Relaxed structures from a DFT study of a vacancy of B next to interstitial H in BN (F-43m)

They can include metastable forms and reference structures, such as a clean host or a free molecule. Learned potentials proposed many of the starting structures, and made any amorphous part.

A periodic cell (B127HN128, net moment 2 μB), relaxed in HSE06:
256
Lattice="-7.1926 7.1926 7.1926 7.1926 -7.1926 7.1926 7.1926 7.1926 -7.1926" pbc="T T T"
B 7.188 5.402 -5.397
B 5.402 7.189 -5.397
N 4.496 4.496 -4.496
N 8.094 4.489 -4.488
N 6.294 6.294 -4.495
N 4.489 8.094 -4.488
B 3.597 3.597 -3.597
B 7.192 3.595 -3.594
B 5.395 5.395 -3.597
B 3.594 7.192 -3.594
N 4.497 2.699 -2.699
N 8.092 2.696 -2.696
N 2.699 4.498 -2.699
N 6.294 4.496 -2.697
N 4.496 6.294 -2.697
N 2.696 8.092 -2.696
B 3.599 1.801 -1.799
B 7.192 1.798 -1.797
B 10.789 1.797 -1.798
B 1.801 3.599 -1.799
B 5.396 3.598 -1.798
B 8.991 3.595 -1.797
B 3.598 5.396 -1.798
B 7.193 5.395 -1.798
B 1.797 7.193 -1.797
B 5.395 7.193 -1.798
B 3.595 8.991 -1.797
B 1.797 10.79 -1.798
N 0.982 0.982 -0.962
N 4.495 0.9 -0.899
N 8.092 0.899 -0.899
N 2.709 2.709 -0.9
N 6.294 2.697 -0.899
N 9.89 2.697 -0.899
N 0.9 4.496 -0.899
N 4.498 4.499 -0.899
N 8.092 4.495 -0.899
N 2.697 6.294 -0.899
N 6.294 6.294 -0.899
N 0.899 8.092 -0.899
N 4.495 8.092 -0.899
N 2.696 9.89 -0.899
B 3.595 0.002 0.002
B 7.192 0 0
B 1.8 1.801 0.006
B 5.394 1.798 0
B 8.991 1.798 0
B 0.001 3.595 0.002
B 3.601 3.601 0.001
B 7.193 3.596 0
B 1.798 5.395 0
B 5.396 5.396 0
B 0 7.193 0
B 3.596 7.193 0
B 1.798 8.991 0
N 4.495 -0.899 0.9
N 8.092 -0.899 0.899
N 2.7 0.901 0.901
N 6.294 0.898 0.898
N 9.891 0.899 0.899
N 0.901 2.7 0.901
N 4.497 2.698 0.899
N 8.092 2.697 0.899
N -0.899 4.496 0.9
N 2.698 4.497 0.899
N 6.294 4.495 0.899
N 0.898 6.294 0.898
N 4.495 6.294 0.899
N -0.899 8.092 0.899
N 2.697 8.092 0.899
N 0.899 9.891 0.899
N 0.982 -0.962 0.982
N -0.962 0.982 0.982
B 3.599 -1.799 1.801
B 7.192 -1.798 1.798
B 10.79 -1.798 1.797
B 1.8 0.006 1.801
B 5.394 0 1.798
B 8.991 0 1.798
B 0.006 1.801 1.801
B 3.597 1.798 1.798
B 7.193 1.796 1.796
B 10.787 1.799 1.799
B -1.799 3.599 1.801
B 1.798 3.597 1.798
B 5.394 3.595 1.796
B 8.99 3.597 1.798
B 0 5.395 1.798
B 3.595 5.395 1.796
B 7.192 5.394 1.798
B -1.798 7.193 1.798
B 1.796 7.193 1.796
B 5.394 7.193 1.798
B 0 8.991 1.798
B 3.597 8.99 1.798
B -1.798 10.79 1.797
B 1.799 10.788 1.799
N 4.497 -2.699 2.699
N 8.092 -2.696 2.696
N 2.709 -0.9 2.709
N 6.294 -0.899 2.697
N 9.89 -0.899 2.697
N 0.901 0.901 2.7
N 4.497 0.899 2.698
N 8.092 0.899 2.697
N -0.9 2.709 2.709
N 2.697 2.697 2.697
N 6.294 2.693 2.693
N 9.889 2.698 2.698
N -2.699 4.498 2.699
N 0.898 4.497 2.698
N 4.493 4.493 2.693
N 8.091 4.495 2.696
N -0.899 6.294 2.697
N 2.693 6.294 2.693
N 6.292 6.292 2.696
N -2.696 8.092 2.696
N 0.898 8.092 2.697
N 4.495 8.091 2.696
N -0.899 9.89 2.697
N 2.698 9.889 2.698
B 3.597 -3.597 3.597
B 7.192 -3.594 3.595
B 1.801 -1.799 3.599
B 5.396 -1.798 3.598
B 8.991 -1.797 3.596
B 0.001 0.002 3.595
B 3.601 0.001 3.601
B 7.193 0 3.596
B -1.799 1.801 3.599
B 1.798 1.798 3.597
B 5.394 1.796 3.595
B 8.99 1.798 3.597
B -3.597 3.597 3.597
B 0 3.601 3.601
B 3.594 3.594 3.594
B 7.191 3.59 3.59
B -1.798 5.396 3.598
B 1.796 5.395 3.595
B 5.39 5.39 3.589
B -3.594 7.192 3.595
B -0.001 7.193 3.596
B 3.59 7.191 3.59
B 7.192 7.192 3.598
B -1.798 8.991 3.596
B 1.798 8.99 3.597
N 4.496 -4.496 4.496
N 8.094 -4.489 4.489
N 2.699 -2.699 4.498
N 6.294 -2.697 4.496
N 0.9 -0.899 4.496
N 4.498 -0.899 4.499
N 8.092 -0.899 4.495
N -0.899 0.9 4.496
N 2.698 0.899 4.497
N 6.294 0.899 4.495
N -2.699 2.699 4.498
N 0.898 2.698 4.497
N 4.493 2.693 4.493
N 8.091 2.696 4.495
N -4.497 4.496 4.496
N -0.9 4.499 4.499
N 2.693 4.493 4.493
N 6.289 4.482 4.482
N -2.697 6.294 4.496
N 0.898 6.294 4.495
N 4.482 6.29 4.482
N 8.087 6.292 4.498
N -4.489 8.094 4.489
N -0.899 8.092 4.495
N 2.696 8.091 4.495
N 6.292 8.087 4.498
B 7.188 -5.397 5.402
B 5.395 -3.597 5.395
B 3.598 -1.798 5.396
B 7.193 -1.798 5.395
B 1.798 0 5.395
B 5.396 0 5.396
B 0 1.798 5.395
B 3.595 1.796 5.395
B 7.192 1.798 5.394
B -1.798 3.598 5.396
B 1.796 3.595 5.395
B 5.39 3.589 5.39
B -3.597 5.395 5.395
B -0.001 5.396 5.396
B 3.588 5.39 5.39
B 7.185 5.374 5.374
B -5.397 7.189 5.402
B -1.799 7.193 5.395
B 1.797 7.193 5.394
B 5.374 7.185 5.374
N 6.228 6.228 6.228
N 6.294 -4.495 6.294
N 4.496 -2.697 6.294
N 2.697 -0.899 6.294
N 6.294 -0.899 6.294
N 0.898 0.898 6.294
N 4.495 0.899 6.294
N -0.899 2.697 6.294
N 2.693 2.693 6.294
N 6.292 2.696 6.292
N -2.697 4.496 6.294
N 0.898 4.495 6.294
N 4.482 4.482 6.29
N 8.087 4.498 6.292
N -4.495 6.294 6.294
N -0.899 6.294 6.294
N 2.696 6.293 6.293
N 4.497 8.087 6.292
H 6.816 6.816 6.816
B 5.402 -5.397 7.189
B 3.594 -3.594 7.192
B 1.797 -1.798 7.193
B 5.395 -1.798 7.193
B 0 0 7.193
B 3.596 0 7.193
B -1.798 1.798 7.193
B 1.796 1.796 7.193
B 5.394 1.798 7.193
B -3.594 3.595 7.192
B 0 3.596 7.193
B 3.59 3.59 7.191
B 7.192 3.598 7.192
B -5.397 5.402 7.189
B -1.799 5.395 7.193
B 1.797 5.394 7.193
B 5.374 5.374 7.185
B 3.598 7.192 7.192
N 4.489 -4.488 8.094
N 2.696 -2.696 8.092
N 0.899 -0.899 8.092
N 4.495 -0.899 8.092
N -0.899 0.899 8.092
N 2.697 0.899 8.092
N -2.696 2.696 8.092
N 0.898 2.697 8.092
N 4.495 2.696 8.091
N -4.489 4.489 8.094
N -0.899 4.495 8.092
N 2.696 4.495 8.091
N 6.292 4.498 8.087
N 4.497 6.292 8.087
B 3.595 -1.797 8.991
B 1.798 0 8.992
B 0 1.798 8.991
B 3.597 1.798 8.99
B -1.798 3.595 8.991
B 1.798 3.597 8.99
N 2.696 -0.899 9.89
N 0.899 0.899 9.891
N -0.899 2.697 9.89
N 2.698 2.698 9.889
B 1.797 -1.798 10.79
B -1.798 1.797 10.79
B 1.799 1.799 10.788

A periodic cell (B127HN128, charge -1, net moment 1 μB), relaxed in HSE06:
256
Lattice="-7.1926 7.1926 7.1926 7.1926 -7.1926 7.1926 7.1926 7.1926 -7.1926" pbc="T T T"
B 5.396 7.19 -5.392
N 6.295 6.291 -4.494
N 4.502 8.09 -4.489
B 5.395 5.389 -3.594
B 3.599 7.19 -3.595
B 7.193 7.191 -3.596
N 4.492 2.696 -2.694
N 2.696 4.494 -2.695
N 6.293 4.489 -2.694
N 4.497 6.291 -2.695
N 8.092 6.291 -2.698
N 2.698 8.091 -2.697
B 3.601 1.798 -1.798
B 1.798 3.596 -1.796
B 5.379 3.598 -1.792
B 8.996 3.588 -1.787
B 3.592 5.396 -1.795
B 7.192 5.386 -1.798
B 1.797 7.194 -1.798
B 5.395 7.191 -1.798
B 3.597 8.991 -1.8
H 6.801 2.091 -1.408
N 0.898 0.9 -0.899
N 4.495 0.906 -0.899
N 11.689 0.898 -0.899
N 2.693 2.699 -0.896
N 9.895 2.695 -0.899
N 0.897 4.496 -0.899
N 4.483 4.504 -0.895
N 8.088 4.489 -0.898
N 2.694 6.296 -0.898
N 6.293 6.291 -0.899
N 0.899 8.093 -0.9
N 4.496 8.091 -0.9
N 2.699 9.891 -0.901
N 0.9 11.689 -0.9
N 8.166 0.855 -0.837
N 6.235 2.75 -0.841
B 7.222 0.028 -0.027
B 10.788 -0.005 0.005
B 1.798 1.8 0.001
B 5.378 1.804 0.016
B 8.98 1.767 -0.012
B 12.584 1.796 -0.001
B 3.589 3.6 0.006
B 7.186 3.598 0.015
B 10.786 3.589 -0.003
B 1.794 5.398 0.003
B 5.39 5.396 0.004
B 8.988 5.389 -0.001
B -0.002 7.194 0.002
B 3.594 7.194 0.001
B 7.192 7.191 -0.001
B 1.799 8.992 0
B 0.002 10.789 0
N 0.9 -0.897 0.897
N 4.499 -0.895 0.895
N 8.097 -0.91 0.913
N 11.694 -0.904 0.904
N -0.899 0.898 0.9
N 2.696 0.901 0.9
N 6.293 0.906 0.899
N 9.911 0.896 0.92
N 0.897 2.698 0.901
N 4.48 2.702 0.914
N 8.089 2.696 0.902
N 2.691 4.499 0.903
N 6.289 4.504 0.911
N 9.887 4.491 0.896
N 0.897 6.294 0.898
N 4.492 6.297 0.902
N 8.089 6.291 0.898
N 2.698 8.093 0.897
N 0.902 9.891 0.896
N -0.897 11.687 0.898
B 3.602 -1.793 1.792
B 7.2 -1.796 1.796
B 10.792 -1.802 1.801
B 1.799 0.002 1.796
B 5.401 0.005 1.791
B 8.996 -0.004 1.797
B -0.002 1.799 1.799
B 3.59 1.802 1.804
B 7.192 1.798 1.793
B 10.792 1.791 1.802
B 1.793 3.601 1.803
B 5.388 3.6 1.805
B 8.987 3.589 1.794
B -0.008 5.395 1.798
B 3.59 5.399 1.804
B 7.189 5.396 1.802
B 1.792 7.196 1.803
B 5.393 7.194 1.8
B 0.001 8.99 1.803
B 3.602 8.991 1.792
B -1.796 10.782 1.801
B 1.803 10.79 1.792
B 0 12.589 1.794
N 4.5 -2.694 2.693
N 8.093 -2.701 2.701
N 2.7 -0.897 2.695
N 6.295 -0.897 2.697
N 9.894 -0.903 2.703
N 0.898 0.899 2.698
N 4.494 0.901 2.698
N 8.092 0.898 2.698
N -0.9 2.697 2.698
N 2.691 2.699 2.703
N 6.29 2.699 2.701
N 9.89 2.695 2.698
N 0.896 4.497 2.699
N 4.491 4.499 2.703
N 8.089 4.494 2.698
N -0.904 6.279 2.68
N 2.694 6.297 2.7
N 6.292 6.296 2.7
N 0.899 8.094 2.694
N 4.497 8.093 2.696
N -0.899 9.888 2.692
N 2.712 9.894 2.683
N -2.695 11.684 2.7
N 0.903 11.696 2.687
B 7.195 -3.597 3.596
B 1.801 -1.797 3.593
B 5.398 -1.795 3.593
B 8.993 -1.801 3.598
B 3.598 0.002 3.595
B 7.194 0.001 3.594
B -1.797 1.797 3.598
B 1.795 1.8 3.599
B 5.393 1.8 3.596
B 8.99 1.796 3.594
B -0.003 3.601 3.598
B 3.591 3.601 3.601
B 7.191 3.596 3.596
B 10.787 3.595 3.593
B -1.802 5.398 3.592
B 1.787 5.407 3.607
B 5.391 5.397 3.6
B 8.989 5.392 3.594
B -0.029 7.218 3.619
B 3.591 7.196 3.603
B -1.786 8.96 3.606
B 1.801 8.977 3.593
B -3.593 10.781 3.6
B -0.012 10.78 3.591
N -0.961 8.048 4.421
N 1.002 9.979 4.393
N 8.091 -4.496 4.496
N 2.708 -2.689 4.491
N 6.294 -2.696 4.494
N 4.497 -0.897 4.494
N 8.092 -0.899 4.496
N -0.898 0.898 4.497
N 2.696 0.899 4.496
N 6.293 0.9 4.496
N -2.697 2.697 4.495
N 0.897 2.698 4.497
N 4.494 2.698 4.497
N 8.09 2.696 4.495
N -0.901 4.497 4.494
N 2.695 4.497 4.498
N 6.293 4.496 4.497
N 9.886 4.492 4.494
N -2.712 6.282 4.49
N 0.894 6.301 4.5
N 4.496 6.294 4.497
N 2.7 8.094 4.495
B 7.192 -5.395 5.394
B 5.394 -3.597 5.392
B 3.6 -1.797 5.394
B 7.192 -1.797 5.394
B 1.797 -0.002 5.394
B 5.395 0.001 5.394
B 0 1.799 5.394
B 3.595 1.799 5.396
B 7.193 1.798 5.394
B -1.796 3.602 5.391
B 1.796 3.601 5.397
B 5.395 3.596 5.397
B 8.991 3.596 5.392
B -3.595 5.396 5.387
B 0.001 5.411 5.393
B 3.596 5.395 5.402
B 7.192 5.395 5.394
B -5.392 7.194 5.393
B -1.772 7.22 5.364
B 1.775 7.218 5.423
B 5.392 7.194 5.396
B 3.591 8.99 5.393
N 6.293 -4.497 6.292
N 4.496 -2.698 6.291
N 2.695 -0.901 6.291
N 6.293 -0.899 6.293
N 0.897 0.898 6.292
N 4.494 0.898 6.293
N -0.898 2.698 6.292
N 2.696 2.697 6.294
N 6.295 2.696 6.293
N -2.695 4.498 6.29
N 0.9 4.497 6.295
N 4.5 4.491 6.295
N -4.495 6.295 6.291
N -0.893 6.303 6.287
N 2.714 6.279 6.298
N 6.294 6.294 6.294
B 7.192 -7.192 7.192
B 7.19 -3.597 7.192
B 5.392 -1.801 7.191
B 3.593 -0.003 7.191
B -1.795 1.8 7.19
B 1.796 1.797 7.191
B 5.395 1.796 7.195
B -3.591 3.601 7.187
B 0.003 3.602 7.19
B 3.598 3.595 7.195
B -5.392 5.398 7.189
B -1.787 5.408 7.181
B 1.802 5.398 7.196
B 5.396 5.392 7.194
B -3.59 7.198 7.185
N 4.497 -4.498 8.092
N 6.292 -2.702 8.087
N 4.49 -0.904 8.085
N -0.899 0.899 8.091
N 2.69 0.897 8.085
N 6.293 0.898 8.09
N -2.693 2.699 8.087
N 0.899 2.697 8.091
N 4.495 2.695 8.09
N -4.491 4.499 8.087
N -0.896 4.498 8.089
N 2.701 4.49 8.096
B 5.392 -3.598 8.989
B 3.593 -1.802 8.987
B 1.796 -0.003 8.988
B 5.389 -0.005 8.991
B 0.001 1.799 8.989
B 3.592 1.791 8.987
B -1.793 3.601 8.985
B 1.801 3.595 8.993
N 4.491 -2.702 9.885
N 2.691 -0.904 9.885
N 0.898 0.898 9.889
N 4.474 0.896 9.868
N -0.898 2.698 9.888
N 2.696 2.695 9.89
B -0.001 0.001 10.79
B 3.597 -0.004 10.783
B -1.798 1.8 10.787
B 1.8 1.796 10.789
B -3.59 3.598 10.784
N 0.898 -0.899 11.688
N -0.899 0.9 11.688
N 2.696 0.898 11.687
N -2.695 2.699 11.685

A periodic cell (B127HN128, charge -2), relaxed in HSE06:
256
Lattice="-7.1926 7.1926 7.1926 7.1926 -7.1926 7.1926 7.1926 7.1926 -7.1926" pbc="T T T"
B 7.202 5.395 -5.397
B 5.398 7.187 -5.39
N 4.501 4.489 -4.49
N 8.098 4.519 -4.518
N 6.298 6.293 -4.494
N 4.503 8.089 -4.488
B 5.404 5.385 -3.59
B 3.6 7.188 -3.593
B 7.195 7.188 -3.595
N 8.158 2.776 -2.764
N 4.494 2.696 -2.692
N 2.698 4.494 -2.693
N 6.295 4.496 -2.692
N 4.497 6.293 -2.693
N 2.697 8.091 -2.696
N 4.494 9.888 -2.698
B 3.607 1.798 -1.798
B 10.772 1.798 -1.799
B 1.799 3.596 -1.796
B 5.391 3.599 -1.794
B 8.971 3.571 -1.835
B 3.594 5.396 -1.793
B 7.193 5.384 -1.798
B 1.796 7.194 -1.796
B 5.394 7.191 -1.796
B 3.596 8.992 -1.798
H 6.85 2.141 -1.455
N 4.494 0.904 -0.9
N 11.689 0.896 -0.897
N 2.694 2.7 -0.896
N 9.889 2.692 -0.904
N 0.897 4.496 -0.898
N 4.484 4.506 -0.894
N 8.087 4.496 -0.9
N 2.693 6.297 -0.896
N 6.29 6.296 -0.896
N 0.898 8.093 -0.899
N 4.494 8.093 -0.898
N 2.697 9.891 -0.901
N 0.9 11.689 -0.9
N 8.158 0.832 -0.82
N 6.243 2.747 -0.849
B 0.002 0.001 -0.002
B 10.787 -0.007 0.006
B 1.799 1.801 0
B 5.391 1.802 0.003
B 8.971 1.762 -0.025
B 12.582 1.794 -0.002
B 3.592 3.601 0.005
B 7.188 3.599 0.003
B 10.776 3.584 -0.013
B 1.793 5.4 0.006
B 5.389 5.398 0.005
B 8.984 5.385 -0.01
B -0.004 7.194 0.005
B 3.591 7.198 0.006
B 7.19 7.191 0
B 1.797 8.994 0.005
B 0.003 10.787 0.005
N 0.902 -0.891 0.892
N 4.501 -0.894 0.893
N 8.098 -0.922 0.922
N 11.697 -0.906 0.906
N -0.898 0.898 0.9
N 2.698 0.903 0.898
N 6.295 0.904 0.9
N 9.912 0.892 0.922
N 0.897 2.698 0.9
N 4.484 2.703 0.91
N 8.087 2.696 0.9
N 11.687 2.692 0.897
N 2.691 4.501 0.904
N 6.288 4.506 0.91
N 9.884 4.489 0.893
N 0.895 6.295 0.9
N 4.49 6.299 0.904
N 8.087 6.293 0.898
N 2.695 8.096 0.9
N 0.902 9.892 0.897
N -0.895 11.686 0.9
B 3.604 -1.792 1.79
B 7.202 -1.8 1.799
B 10.796 -1.806 1.805
B 1.802 0.003 1.794
B 5.404 0.006 1.788
B 8.998 -0.007 1.796
B -0.001 1.798 1.799
B 3.594 1.803 1.8
B 7.193 1.798 1.787
B 10.791 1.788 1.799
B 1.793 3.602 1.803
B 5.389 3.601 1.802
B 8.984 3.586 1.788
B -0.011 5.395 1.799
B 3.587 5.403 1.807
B 7.187 5.396 1.8
B 1.784 7.206 1.815
B 5.389 7.198 1.803
B 0 8.99 1.814
B 3.595 9.001 1.799
B -1.786 10.776 1.811
B 1.805 10.795 1.8
N 4.504 -2.69 2.69
N 8.094 -2.705 2.705
N 2.704 -0.89 2.69
N 6.298 -0.898 2.697
N 9.896 -0.906 2.706
N 0.9 0.9 2.697
N 4.497 0.903 2.697
N 8.093 0.897 2.698
N -0.9 2.696 2.697
N 2.693 2.7 2.701
N 6.29 2.7 2.7
N 9.888 2.693 2.697
N 0.895 4.497 2.699
N 4.49 4.501 2.703
N 8.087 4.494 2.697
N -0.907 6.274 2.677
N 2.69 6.3 2.704
N 6.291 6.297 2.701
N 0.892 8.099 2.701
N 4.494 8.096 2.699
N -0.895 9.885 2.697
N 2.717 9.898 2.677
B 3.594 -3.59 3.589
B 7.194 -3.598 3.598
B 1.805 -1.8 3.589
B 5.398 -1.794 3.591
B 8.995 -1.802 3.599
B 3.6 0.003 3.592
B 7.195 0.001 3.592
B -1.797 1.796 3.598
B 1.796 1.8 3.598
B 5.394 1.801 3.595
B 8.989 1.795 3.592
B -0.004 3.601 3.597
B 3.591 3.602 3.602
B 7.19 3.596 3.595
B 10.784 3.592 3.591
B -1.804 5.396 3.589
B 1.784 5.411 3.61
B 5.389 5.4 3.602
B 8.987 5.39 3.592
B -0.034 7.225 3.628
B 3.58 7.206 3.61
B -1.773 8.954 3.616
B 1.766 9.025 3.628
B 5.389 8.994 3.597
B -3.587 10.779 3.603
B 0.036 10.764 3.616
N -0.979 8.025 4.428
N 4.497 -4.493 4.492
N 8.092 -4.497 4.497
N 2.72 -2.674 4.489
N 6.295 -2.697 4.494
N 0.9 -0.899 4.494
N 4.503 -0.891 4.493
N 8.092 -0.899 4.496
N -0.898 0.899 4.497
N 2.697 0.9 4.495
N 6.295 0.901 4.495
N 0.898 2.697 4.496
N 4.494 2.698 4.497
N 8.089 2.696 4.495
N -0.902 4.494 4.492
N 2.695 4.497 4.499
N 6.292 4.496 4.497
N 9.882 4.488 4.493
N -2.721 6.271 4.489
N 0.892 6.297 4.502
N 4.494 6.295 4.499
N 8.09 6.293 4.495
N 2.693 8.099 4.502
B 7.192 -5.395 5.394
B 5.389 -3.598 5.391
B 3.598 -1.797 5.384
B 7.191 -1.798 5.394
B 1.797 -0.004 5.392
B 5.396 0.001 5.393
B 0 1.799 5.394
B 3.596 1.798 5.396
B 7.192 1.798 5.395
B -1.797 3.601 5.391
B 1.797 3.601 5.398
B 5.396 3.595 5.398
B 8.989 3.595 5.393
B -3.598 5.392 5.384
B 0 5.411 5.394
B 3.595 5.395 5.405
B 7.192 5.395 5.396
B -5.391 7.194 5.392
B -1.773 7.213 5.358
B 1.766 7.225 5.428
B 5.389 7.194 5.398
N 8.092 -6.292 6.292
N 6.293 -4.497 6.292
N 4.495 -2.699 6.289
N 2.695 -0.9 6.289
N 6.292 -0.9 6.292
N 0.897 0.899 6.292
N 4.494 0.898 6.292
N -0.897 2.698 6.292
N 2.697 2.696 6.294
N 6.295 2.695 6.294
N -2.696 4.496 6.289
N 0.902 4.494 6.296
N 4.502 4.488 6.296
N -4.495 6.295 6.289
N -0.895 6.294 6.289
N 2.717 6.274 6.302
N 6.295 6.293 6.294
B 7.188 -3.598 7.191
B 5.389 -1.804 7.188
B 3.592 -0.005 7.189
B -1.797 1.802 7.191
B 1.796 1.796 7.191
B 5.396 1.794 7.198
B -3.591 3.602 7.188
B 0.003 3.601 7.191
B 3.601 3.592 7.198
B -5.39 5.399 7.189
B -1.786 5.407 7.18
B 1.805 5.396 7.199
B 5.398 5.389 7.198
B -3.587 7.199 7.183
B 0.036 7.213 7.168
N 6.29 -2.704 8.085
N 4.488 -0.906 8.083
N -0.9 0.901 8.093
N 2.689 0.896 8.084
N 6.291 0.896 8.09
N -2.691 2.7 8.085
N 0.9 2.696 8.092
N 4.497 2.693 8.092
N -4.489 4.503 8.083
N -0.895 4.496 8.09
N 2.704 4.486 8.099
B 5.389 -3.601 8.985
B 3.589 -1.806 8.983
B 1.795 -0.004 8.987
B 5.388 -0.007 8.992
B 0 1.799 8.991
B 3.595 1.788 8.989
B -1.794 3.602 8.985
B 1.803 3.592 8.995
N 4.488 -2.706 9.883
N 2.688 -0.906 9.883
N 0.898 0.898 9.89
N 4.472 0.892 9.867
N -0.898 2.698 9.889
N 2.697 2.693 9.892
B -0.002 0.001 10.791
B 3.598 -0.007 10.782
B 1.802 1.795 10.79
N -0.9 0.9 11.689
N 2.696 0.897 11.687
